Relaxed surfaces of Gd2IrO6 (P212121)

Miller indices refer to the conventional cell with roughly a = 5.3 Å, b = 9.1 Å, c = 10.0 Å. A slab's termination, or an adsorbate's site, needn't be the most stable one. Unless it was free, the lattice is the bulk crystal's, which may come from another functional.

A (120) slab with OH added as an adsorbate (32 Gd, 1 H, 16 Ir and 97 O atoms, net moment 5 μB), relaxed in r2SCAN with the first 124 atoms held:
146
Lattice="9.9002 0 0 0 14.039 0 0 0 31.6333" pbc="T T F"
O 1.718 1.66 6.328
O 0.087 3.257 7.642
O 4.98 9.627 7.587
O 2.063 8.584 7.701
Ir 1.271 1.848 7.987
O 0.012 0.514 8.248
O 4.303 7.239 8.536
Ir 3.591 9.134 8.531
O 2.562 0.451 8.566
O 2.595 3.065 8.602
O 3.16 11.138 8.609
O 7.268 11.585 8.626
O -0.001 10.684 8.686
O 5.301 3.599 8.83
Gd 3.562 5.224 8.857
Gd 1.427 12.488 8.878
Gd 0.497 8.62 9.38
Gd 9.493 4.309 9.531
O 7.48 5.493 9.51
O 7.997 8.991 9.611
Gd 5.204 11.536 9.617
Gd 4.054 1.643 9.74
O 1.576 5.621 9.796
Gd 6.218 7.543 9.88
Ir 8.404 10.887 9.9
O 7.719 2.857 10
O 0.6 2.247 10.097
O 4.913 9.369 10.092
O 2.46 9.017 10.173
Gd 8.777 0.819 10.293
Ir 6.362 4.127 10.344
O 9.214 12.635 10.321
O 4.996 5.554 10.512
O 4.772 13.622 10.469
O 2.023 12.743 10.924
O 0.162 7.238 11.201
O 7.007 11.201 11.158
O 5.201 2.914 11.272
O 9.675 10.212 11.324
O 0.025 4.461 11.754
Ir 1.413 5.869 11.772
O 3.222 1.209 11.885
O 4.302 11.397 11.897
Ir 3.578 13.225 12.001
O 7.354 1.075 12.124
O 2.627 4.417 12.082
O 6.902 4.664 12.133
O 2.899 6.982 12.051
O 5.745 7.708 12.122
Gd 3.682 9.16 12.075
O 0.031 0.48 12.256
Gd 1.321 2.457 12.3
Gd 0.414 12.188 12.46
Gd 4.644 5.46 12.756
Gd 9.586 8.564 12.955
Gd 5.343 1.653 13.146
O 1.789 9.582 13.339
Gd 6.291 11.542 13.273
O 7.607 9.587 13.428
O 4.981 13.483 13.411
O 8.177 12.894 13.513
O 2.412 13.002 13.462
Ir 8.513 0.736 13.603
O 0.77 6.214 13.556
O 9.234 2.569 13.744
Gd 8.631 4.837 13.671
O 7.925 7.001 13.654
Ir 6.454 8.141 13.897
O 5.069 9.541 13.93
O 4.81 3.646 14.117
O 2.126 2.773 14.417
O 5.223 6.796 14.521
O 0.273 11.235 14.612
O 7.076 1.219 14.716
O 9.76 0.346 15.017
O 0.119 8.49 15.204
Ir 1.503 9.891 15.237
O 4.284 1.423 15.39
Ir 3.563 3.256 15.53
O 2.975 11.03 15.479
Gd 3.681 13.195 15.462
O 3.227 5.137 15.62
O 5.72 11.817 15.577
O 0.031 4.548 15.723
O 7.362 5.029 15.671
O 2.657 8.444 15.706
O 6.739 8.449 15.794
Gd 1.341 6.489 15.86
Gd 0.393 2.339 15.987
Gd 4.636 9.467 16.178
Gd 9.594 12.571 16.377
Gd 5.364 5.843 16.674
Gd 6.271 1.535 16.833
O 4.981 3.512 16.877
O 2.404 2.917 17.009
O 0.795 10.323 17.011
O 1.952 13.368 17
Ir 8.528 4.806 17.132
Gd 8.632 8.871 17.058
O 7.849 11.049 17.083
O 7.577 13.614 17.052
O 8.173 2.783 17.248
O 9.252 6.634 17.236
Ir 6.363 12.162 17.361
O 4.975 13.57 17.38
O 4.725 7.819 17.81
O 0.251 1.078 17.862
O 5.112 10.793 17.932
O 2.057 6.83 17.975
O 6.973 5.288 18.21
O 0.046 12.477 18.622
O 9.722 4.409 18.664
Gd 3.827 3.173 18.84
O 4.264 5.396 18.813
Ir 1.412 13.904 18.79
O 5.55 1.745 19.036
O 9.863 8.662 19.042
O 7.41 9.014 18.96
O 2.769 1.135 19.133
Ir 3.454 7.145 19.233
Gd 1.268 10.488 19.254
O 6.526 12.41 19.337
O 3.047 9.04 19.523
O 2.529 12.538 19.623
Gd 9.033 2.328 19.409
Gd 0.277 6.463 19.493
Gd 4.559 13.733 19.628
Gd 5.414 9.443 19.737
Gd 6.353 5.516 20.244
O 0.38 0.429 20.302
O 4.956 7.374 20.438
O 7.524 0.991 20.492
O 2.32 6.45 20.511
O 8.121 6.906 20.464
O 9.254 10.683 20.522
Gd 8.449 12.84 20.522
O 7.539 3.582 20.554
Ir 8.535 8.877 20.576
O 4.978 3.542 20.849
Ir 6.231 2.185 21.136
O 4.998 0.83 21.49
O 7.051 9.361 21.455
O 9.887 8.34 21.552
O 7.7 12.628 22.429
O 6.662 2.4 22.793
H 7.489 12.447 23.342

A (120) slab (32 Gd, 16 Ir and 96 O atoms, net moment 4 μB), relaxed in HSE06+D4 with the first 124 atoms held:
144
Lattice="9.9002 0 0 0 14.039 0 0 0 31.6333" pbc="T T F"
O 1.718 1.66 6.328
O 0.087 3.257 7.642
O 4.98 9.627 7.587
O 2.063 8.584 7.701
Ir 1.271 1.848 7.987
O 0.012 0.514 8.248
O 4.303 7.239 8.536
Ir 3.591 9.134 8.531
O 2.562 0.451 8.566
O 2.595 3.065 8.602
O 3.16 11.138 8.609
O 7.268 11.585 8.626
O -0.001 10.684 8.686
O 5.301 3.599 8.83
Gd 3.562 5.224 8.857
Gd 1.427 12.488 8.878
Gd 0.497 8.62 9.38
Gd 9.493 4.309 9.531
O 7.48 5.493 9.51
O 7.997 8.991 9.611
Gd 5.204 11.536 9.617
Gd 4.054 1.643 9.74
O 1.576 5.621 9.796
Gd 6.218 7.543 9.88
Ir 8.404 10.887 9.9
O 7.719 2.857 10
O 0.6 2.247 10.097
O 4.913 9.369 10.092
O 2.46 9.017 10.173
Gd 8.777 0.819 10.293
Ir 6.362 4.127 10.344
O 9.214 12.635 10.321
O 4.996 5.554 10.512
O 4.772 13.622 10.469
O 2.023 12.743 10.924
O 0.162 7.238 11.201
O 7.007 11.201 11.158
O 5.201 2.914 11.272
O 9.675 10.212 11.324
O 0.025 4.461 11.754
Ir 1.413 5.869 11.772
O 3.222 1.209 11.885
O 4.302 11.397 11.897
Ir 3.578 13.225 12.001
O 7.354 1.075 12.124
O 2.627 4.417 12.082
O 6.902 4.664 12.133
O 2.899 6.982 12.051
O 5.745 7.708 12.122
Gd 3.682 9.16 12.075
O 0.031 0.48 12.256
Gd 1.321 2.457 12.3
Gd 0.414 12.188 12.46
Gd 4.644 5.46 12.756
Gd 9.586 8.564 12.955
Gd 5.343 1.653 13.146
O 1.789 9.582 13.339
Gd 6.291 11.542 13.273
O 7.607 9.587 13.428
O 4.981 13.483 13.411
O 8.177 12.894 13.513
O 2.412 13.002 13.462
Ir 8.513 0.736 13.603
O 0.77 6.214 13.556
O 9.234 2.569 13.744
Gd 8.631 4.837 13.671
O 7.925 7.001 13.654
Ir 6.454 8.141 13.897
O 5.069 9.541 13.93
O 4.81 3.646 14.117
O 2.126 2.773 14.417
O 5.223 6.796 14.521
O 0.273 11.235 14.612
O 7.076 1.219 14.716
O 9.76 0.346 15.017
O 0.119 8.49 15.204
Ir 1.503 9.891 15.237
O 4.284 1.423 15.39
Ir 3.563 3.256 15.53
O 2.975 11.03 15.479
Gd 3.681 13.195 15.462
O 3.227 5.137 15.62
O 5.72 11.817 15.577
O 0.031 4.548 15.723
O 7.362 5.029 15.671
O 2.657 8.444 15.706
O 6.739 8.449 15.794
Gd 1.341 6.489 15.86
Gd 0.393 2.339 15.987
Gd 4.636 9.467 16.178
Gd 9.594 12.571 16.377
Gd 5.364 5.843 16.674
Gd 6.271 1.535 16.833
O 4.981 3.512 16.877
O 2.404 2.917 17.009
O 0.795 10.323 17.011
O 1.952 13.368 17
Ir 8.528 4.806 17.132
Gd 8.632 8.871 17.058
O 7.849 11.049 17.083
O 7.577 13.614 17.052
O 8.173 2.783 17.248
O 9.252 6.634 17.236
Ir 6.363 12.162 17.361
O 4.975 13.57 17.38
O 4.725 7.819 17.81
O 0.251 1.078 17.862
O 5.112 10.793 17.932
O 2.057 6.83 17.975
O 6.973 5.288 18.21
O 0.046 12.477 18.622
O 9.722 4.409 18.664
Gd 3.827 3.173 18.84
O 4.264 5.396 18.813
Ir 1.412 13.904 18.79
O 5.55 1.745 19.036
O 9.863 8.662 19.042
O 7.41 9.014 18.96
O 2.769 1.135 19.133
Ir 3.454 7.145 19.233
Gd 1.268 10.488 19.254
O 6.526 12.41 19.337
O 3.047 9.04 19.523
O 2.529 12.538 19.623
Gd 8.999 2.362 19.37
Gd 0.244 6.5 19.478
Gd 4.535 13.721 19.587
Gd 5.459 9.393 19.749
Gd 6.396 5.551 20.237
O 0.375 0.379 20.283
Gd 8.506 12.8 20.258
O 4.936 7.336 20.427
O 7.555 0.935 20.482
O 7.499 3.525 20.541
O 2.325 6.463 20.487
O 8.118 6.904 20.501
Ir 8.542 8.902 20.585
O 9.245 10.795 20.571
O 4.979 3.456 20.866
Ir 6.23 2.132 21.112
O 7.017 9.454 21.406
O 5.07 0.725 21.472
O 9.898 8.429 21.551
O 6.681 2.298 22.752

A (120) slab with O added as an adsorbate (32 Gd, 16 Ir and 97 O atoms, net moment 6 μB), relaxed in HSE06+D4 with the first 124 atoms held:
145
Lattice="9.9002 0 0 0 14.039 0 0 0 31.6333" pbc="T T F"
O 1.718 1.66 6.328
O 0.087 3.257 7.642
O 4.98 9.627 7.587
O 2.063 8.584 7.701
Ir 1.271 1.848 7.987
O 0.012 0.514 8.248
O 4.303 7.239 8.536
Ir 3.591 9.134 8.531
O 2.562 0.451 8.566
O 2.595 3.065 8.602
O 3.16 11.138 8.609
O 7.268 11.585 8.626
O -0.001 10.684 8.686
O 5.301 3.599 8.83
Gd 3.562 5.224 8.857
Gd 1.427 12.488 8.878
Gd 0.497 8.62 9.38
Gd 9.493 4.309 9.531
O 7.48 5.493 9.51
O 7.997 8.991 9.611
Gd 5.204 11.536 9.617
Gd 4.054 1.643 9.74
O 1.576 5.621 9.796
Gd 6.218 7.543 9.88
Ir 8.404 10.887 9.9
O 7.719 2.857 10
O 0.6 2.247 10.097
O 4.913 9.369 10.092
O 2.46 9.017 10.173
Gd 8.777 0.819 10.293
Ir 6.362 4.127 10.344
O 9.214 12.635 10.321
O 4.996 5.554 10.512
O 4.772 13.622 10.469
O 2.023 12.743 10.924
O 0.162 7.238 11.201
O 7.007 11.201 11.158
O 5.201 2.914 11.272
O 9.675 10.212 11.324
O 0.025 4.461 11.754
Ir 1.413 5.869 11.772
O 3.222 1.209 11.885
O 4.302 11.397 11.897
Ir 3.578 13.225 12.001
O 7.354 1.075 12.124
O 2.627 4.417 12.082
O 6.902 4.664 12.133
O 2.899 6.982 12.051
O 5.745 7.708 12.122
Gd 3.682 9.16 12.075
O 0.031 0.48 12.256
Gd 1.321 2.457 12.3
Gd 0.414 12.188 12.46
Gd 4.644 5.46 12.756
Gd 9.586 8.564 12.955
Gd 5.343 1.653 13.146
O 1.789 9.582 13.339
Gd 6.291 11.542 13.273
O 7.607 9.587 13.428
O 4.981 13.483 13.411
O 8.177 12.894 13.513
O 2.412 13.002 13.462
Ir 8.513 0.736 13.603
O 0.77 6.214 13.556
O 9.234 2.569 13.744
Gd 8.631 4.837 13.671
O 7.925 7.001 13.654
Ir 6.454 8.141 13.897
O 5.069 9.541 13.93
O 4.81 3.646 14.117
O 2.126 2.773 14.417
O 5.223 6.796 14.521
O 0.273 11.235 14.612
O 7.076 1.219 14.716
O 9.76 0.346 15.017
O 0.119 8.49 15.204
Ir 1.503 9.891 15.237
O 4.284 1.423 15.39
Ir 3.563 3.256 15.53
O 2.975 11.03 15.479
Gd 3.681 13.195 15.462
O 3.227 5.137 15.62
O 5.72 11.817 15.577
O 0.031 4.548 15.723
O 7.362 5.029 15.671
O 2.657 8.444 15.706
O 6.739 8.449 15.794
Gd 1.341 6.489 15.86
Gd 0.393 2.339 15.987
Gd 4.636 9.467 16.178
Gd 9.594 12.571 16.377
Gd 5.364 5.843 16.674
Gd 6.271 1.535 16.833
O 4.981 3.512 16.877
O 2.404 2.917 17.009
O 0.795 10.323 17.011
O 1.952 13.368 17
Ir 8.528 4.806 17.132
Gd 8.632 8.871 17.058
O 7.849 11.049 17.083
O 7.577 13.614 17.052
O 8.173 2.783 17.248
O 9.252 6.634 17.236
Ir 6.363 12.162 17.361
O 4.975 13.57 17.38
O 4.725 7.819 17.81
O 0.251 1.078 17.862
O 5.112 10.793 17.932
O 2.057 6.83 17.975
O 6.973 5.288 18.21
O 0.046 12.477 18.622
O 9.722 4.409 18.664
Gd 3.827 3.173 18.84
O 4.264 5.396 18.813
Ir 1.412 13.904 18.79
O 5.55 1.745 19.036
O 9.863 8.662 19.042
O 7.41 9.014 18.96
O 2.769 1.135 19.133
Ir 3.454 7.145 19.233
Gd 1.268 10.488 19.254
O 6.526 12.41 19.337
O 3.047 9.04 19.523
O 2.529 12.538 19.623
Gd 8.998 2.35 19.379
Gd 0.286 6.462 19.441
Gd 4.535 13.574 19.701
Gd 5.315 9.568 19.82
Gd 6.34 5.535 20.209
O 0.348 0.378 20.283
Gd 8.492 12.838 20.251
O 8.155 6.923 20.437
O 4.925 7.378 20.426
O 7.537 0.932 20.485
O 7.499 3.556 20.498
O 2.32 6.46 20.49
Ir 8.496 8.874 20.543
O 9.18 10.745 20.517
O 4.98 3.536 20.823
O 4.898 11.563 20.864
Ir 6.207 2.166 21.072
O 4.995 0.838 21.485
O 9.861 8.437 21.52
O 7.084 9.29 21.499
O 6.679 2.358 22.706

A (120) slab with O added as an adsorbate (32 Gd, 16 Ir and 97 O atoms, net moment 4 μB), relaxed in HSE06+D4 with the first 124 atoms held:
145
Lattice="9.9002 0 0 0 14.039 0 0 0 31.6333" pbc="T T F"
O 1.718 1.66 6.328
O 0.087 3.257 7.642
O 4.98 9.627 7.587
O 2.063 8.584 7.701
Ir 1.271 1.848 7.987
O 0.012 0.514 8.248
O 4.303 7.239 8.536
Ir 3.591 9.134 8.531
O 2.562 0.451 8.566
O 2.595 3.065 8.602
O 3.16 11.138 8.609
O 7.268 11.585 8.626
O -0.001 10.684 8.686
O 5.301 3.599 8.83
Gd 3.562 5.224 8.857
Gd 1.427 12.488 8.878
Gd 0.497 8.62 9.38
Gd 9.493 4.309 9.531
O 7.48 5.493 9.51
O 7.997 8.991 9.611
Gd 5.204 11.536 9.617
Gd 4.054 1.643 9.74
O 1.576 5.621 9.796
Gd 6.218 7.543 9.88
Ir 8.404 10.887 9.9
O 7.719 2.857 10
O 0.6 2.247 10.097
O 4.913 9.369 10.092
O 2.46 9.017 10.173
Gd 8.777 0.819 10.293
Ir 6.362 4.127 10.344
O 9.214 12.635 10.321
O 4.996 5.554 10.512
O 4.772 13.622 10.469
O 2.023 12.743 10.924
O 0.162 7.238 11.201
O 7.007 11.201 11.158
O 5.201 2.914 11.272
O 9.675 10.212 11.324
O 0.025 4.461 11.754
Ir 1.413 5.869 11.772
O 3.222 1.209 11.885
O 4.302 11.397 11.897
Ir 3.578 13.225 12.001
O 7.354 1.075 12.124
O 2.627 4.417 12.082
O 6.902 4.664 12.133
O 2.899 6.982 12.051
O 5.745 7.708 12.122
Gd 3.682 9.16 12.075
O 0.031 0.48 12.256
Gd 1.321 2.457 12.3
Gd 0.414 12.188 12.46
Gd 4.644 5.46 12.756
Gd 9.586 8.564 12.955
Gd 5.343 1.653 13.146
O 1.789 9.582 13.339
Gd 6.291 11.542 13.273
O 7.607 9.587 13.428
O 4.981 13.483 13.411
O 8.177 12.894 13.513
O 2.412 13.002 13.462
Ir 8.513 0.736 13.603
O 0.77 6.214 13.556
O 9.234 2.569 13.744
Gd 8.631 4.837 13.671
O 7.925 7.001 13.654
Ir 6.454 8.141 13.897
O 5.069 9.541 13.93
O 4.81 3.646 14.117
O 2.126 2.773 14.417
O 5.223 6.796 14.521
O 0.273 11.235 14.612
O 7.076 1.219 14.716
O 9.76 0.346 15.017
O 0.119 8.49 15.204
Ir 1.503 9.891 15.237
O 4.284 1.423 15.39
Ir 3.563 3.256 15.53
O 2.975 11.03 15.479
Gd 3.681 13.195 15.462
O 3.227 5.137 15.62
O 5.72 11.817 15.577
O 0.031 4.548 15.723
O 7.362 5.029 15.671
O 2.657 8.444 15.706
O 6.739 8.449 15.794
Gd 1.341 6.489 15.86
Gd 0.393 2.339 15.987
Gd 4.636 9.467 16.178
Gd 9.594 12.571 16.377
Gd 5.364 5.843 16.674
Gd 6.271 1.535 16.833
O 4.981 3.512 16.877
O 2.404 2.917 17.009
O 0.795 10.323 17.011
O 1.952 13.368 17
Ir 8.528 4.806 17.132
Gd 8.632 8.871 17.058
O 7.849 11.049 17.083
O 7.577 13.614 17.052
O 8.173 2.783 17.248
O 9.252 6.634 17.236
Ir 6.363 12.162 17.361
O 4.975 13.57 17.38
O 4.725 7.819 17.81
O 0.251 1.078 17.862
O 5.112 10.793 17.932
O 2.057 6.83 17.975
O 6.973 5.288 18.21
O 0.046 12.477 18.622
O 9.722 4.409 18.664
Gd 3.827 3.173 18.84
O 4.264 5.396 18.813
Ir 1.412 13.904 18.79
O 5.55 1.745 19.036
O 9.863 8.662 19.042
O 7.41 9.014 18.96
O 2.769 1.135 19.133
Ir 3.454 7.145 19.233
Gd 1.268 10.488 19.254
O 6.526 12.41 19.337
O 3.047 9.04 19.523
O 2.529 12.538 19.623
Gd 9.052 2.38 19.394
Gd 0.198 6.447 19.489
Gd 4.537 13.729 19.59
Gd 5.471 9.409 19.75
Gd 6.385 5.529 20.239
O 0.381 0.369 20.29
O 1.927 5.031 20.28
Gd 8.512 12.801 20.26
O 4.901 7.35 20.448
O 7.577 0.944 20.461
O 7.513 3.535 20.523
O 8.095 6.901 20.503
O 2.433 6.255 20.618
Ir 8.551 8.893 20.584
O 9.26 10.786 20.573
O 5.001 3.456 20.862
Ir 6.249 2.131 21.099
O 7.023 9.454 21.4
O 5.103 0.713 21.471
O 0.007 8.4 21.542
O 6.714 2.301 22.736

A (120) slab with OH added as an adsorbate (32 Gd, 1 H, 16 Ir and 97 O atoms, net moment 5 μB), relaxed in HSE06+D4 with the first 124 atoms held:
146
Lattice="9.9002 0 0 0 14.039 0 0 0 31.6333" pbc="T T F"
O 1.718 1.66 6.328
O 0.087 3.257 7.642
O 4.98 9.627 7.587
O 2.063 8.584 7.701
Ir 1.271 1.848 7.987
O 0.012 0.514 8.248
O 4.303 7.239 8.536
Ir 3.591 9.134 8.531
O 2.562 0.451 8.566
O 2.595 3.065 8.602
O 3.16 11.138 8.609
O 7.268 11.585 8.626
O -0.001 10.684 8.686
O 5.301 3.599 8.83
Gd 3.562 5.224 8.857
Gd 1.427 12.488 8.878
Gd 0.497 8.62 9.38
Gd 9.493 4.309 9.531
O 7.48 5.493 9.51
O 7.997 8.991 9.611
Gd 5.204 11.536 9.617
Gd 4.054 1.643 9.74
O 1.576 5.621 9.796
Gd 6.218 7.543 9.88
Ir 8.404 10.887 9.9
O 7.719 2.857 10
O 0.6 2.247 10.097
O 4.913 9.369 10.092
O 2.46 9.017 10.173
Gd 8.777 0.819 10.293
Ir 6.362 4.127 10.344
O 9.214 12.635 10.321
O 4.996 5.554 10.512
O 4.772 13.622 10.469
O 2.023 12.743 10.924
O 0.162 7.238 11.201
O 7.007 11.201 11.158
O 5.201 2.914 11.272
O 9.675 10.212 11.324
O 0.025 4.461 11.754
Ir 1.413 5.869 11.772
O 3.222 1.209 11.885
O 4.302 11.397 11.897
Ir 3.578 13.225 12.001
O 7.354 1.075 12.124
O 2.627 4.417 12.082
O 6.902 4.664 12.133
O 2.899 6.982 12.051
O 5.745 7.708 12.122
Gd 3.682 9.16 12.075
O 0.031 0.48 12.256
Gd 1.321 2.457 12.3
Gd 0.414 12.188 12.46
Gd 4.644 5.46 12.756
Gd 9.586 8.564 12.955
Gd 5.343 1.653 13.146
O 1.789 9.582 13.339
Gd 6.291 11.542 13.273
O 7.607 9.587 13.428
O 4.981 13.483 13.411
O 8.177 12.894 13.513
O 2.412 13.002 13.462
Ir 8.513 0.736 13.603
O 0.77 6.214 13.556
O 9.234 2.569 13.744
Gd 8.631 4.837 13.671
O 7.925 7.001 13.654
Ir 6.454 8.141 13.897
O 5.069 9.541 13.93
O 4.81 3.646 14.117
O 2.126 2.773 14.417
O 5.223 6.796 14.521
O 0.273 11.235 14.612
O 7.076 1.219 14.716
O 9.76 0.346 15.017
O 0.119 8.49 15.204
Ir 1.503 9.891 15.237
O 4.284 1.423 15.39
Ir 3.563 3.256 15.53
O 2.975 11.03 15.479
Gd 3.681 13.195 15.462
O 3.227 5.137 15.62
O 5.72 11.817 15.577
O 0.031 4.548 15.723
O 7.362 5.029 15.671
O 2.657 8.444 15.706
O 6.739 8.449 15.794
Gd 1.341 6.489 15.86
Gd 0.393 2.339 15.987
Gd 4.636 9.467 16.178
Gd 9.594 12.571 16.377
Gd 5.364 5.843 16.674
Gd 6.271 1.535 16.833
O 4.981 3.512 16.877
O 2.404 2.917 17.009
O 0.795 10.323 17.011
O 1.952 13.368 17
Ir 8.528 4.806 17.132
Gd 8.632 8.871 17.058
O 7.849 11.049 17.083
O 7.577 13.614 17.052
O 8.173 2.783 17.248
O 9.252 6.634 17.236
Ir 6.363 12.162 17.361
O 4.975 13.57 17.38
O 4.725 7.819 17.81
O 0.251 1.078 17.862
O 5.112 10.793 17.932
O 2.057 6.83 17.975
O 6.973 5.288 18.21
O 0.046 12.477 18.622
O 9.722 4.409 18.664
Gd 3.827 3.173 18.84
O 4.264 5.396 18.813
Ir 1.412 13.904 18.79
O 5.55 1.745 19.036
O 9.863 8.662 19.042
O 7.41 9.014 18.96
O 2.769 1.135 19.133
Ir 3.454 7.145 19.233
Gd 1.268 10.488 19.254
O 6.526 12.41 19.337
O 3.047 9.04 19.523
O 2.529 12.538 19.623
Gd 8.996 2.349 19.376
Gd 0.284 6.465 19.441
Gd 4.544 13.527 19.71
Gd 5.297 9.599 19.843
Gd 6.335 5.535 20.206
Gd 8.487 12.835 20.236
O 0.35 0.378 20.283
O 8.143 6.922 20.431
O 4.927 7.388 20.424
O 7.539 0.93 20.475
O 7.486 3.549 20.495
O 2.321 6.459 20.491
Ir 8.488 8.873 20.54
O 9.184 10.741 20.523
O 4.969 3.521 20.829
O 4.689 11.462 20.997
Ir 6.199 2.152 21.063
O 5.004 0.803 21.474
O 9.855 8.419 21.51
O 7.083 9.297 21.503
H 4.11 11.433 21.76
O 6.67 2.334 22.7
